Relaxed crystal structures

AgZnGaS3 (Cm), relaxed in r2SCAN:
{"group": "Cm", "cell": {"a": 12.933, "b": 3.798, "c": 5.666, "beta": 115.86}, "sites": [["Ag", "2a", 0, 0, 0], ["Zn", "2a", 0.3326, 0, 0.3155], ["Ga", "2a", 0.6638, 0, 0.6643], ["S", "2a", 0.1777, 0, 0.4378], ["S", "2a", 0.4986, 0, 0.6981], ["S", "2a", 0.8182, 0, 0.0662]]}

CuZnGaTe3 (Cm), relaxed in r2SCAN:
{"group": "Cm", "cell": {"a": 14.184, "b": 4.289, "c": 6.057, "beta": 115.28}, "sites": [["Cu", "2a", 0, 0, 0], ["Zn", "2a", 0.336, 0, 0.3439], ["Ga", "2a", 0.6639, 0, 0.6843], ["Te", "2a", 0.1623, 0, 0.4153], ["Te", "2a", 0.4988, 0, 0.7692], ["Te", "2a", 0.8375, 0, 0.0898]]}

ZnGaPS (R3m), relaxed in r2SCAN:
{"group": "R3m", "cell": {"a": 3.835, "c": 37.65}, "sites": [["Zn", "3a", 0, 0, 0], ["S", "3a", 0, 0, 0.0607], ["Ga", "3a", 0, 0, 0.2492], ["S", "3a", 0, 0, 0.3116], ["Ga", "3a", 0, 0, 0.4989], ["P", "3a", 0, 0, 0.5628], ["Zn", "3a", 0, 0, 0.7499], ["P", "3a", 0, 0, 0.812]]}

TlZnGaO4 (R3m), relaxed in r2SCAN:
{"group": "R3m", "cell": {"a": 3.379, "c": 25.946}, "sites": [["Tl", "3a", 0, 0, 0], ["Zn", "3a", 0, 0, 0.2136], ["Ga", "3a", 0, 0, 0.7861], ["O", "3a", 0, 0, 0.1211], ["O", "3a", 0, 0, 0.2897], ["O", "3a", 0, 0, 0.7117], ["O", "3a", 0, 0, 0.8613]]}
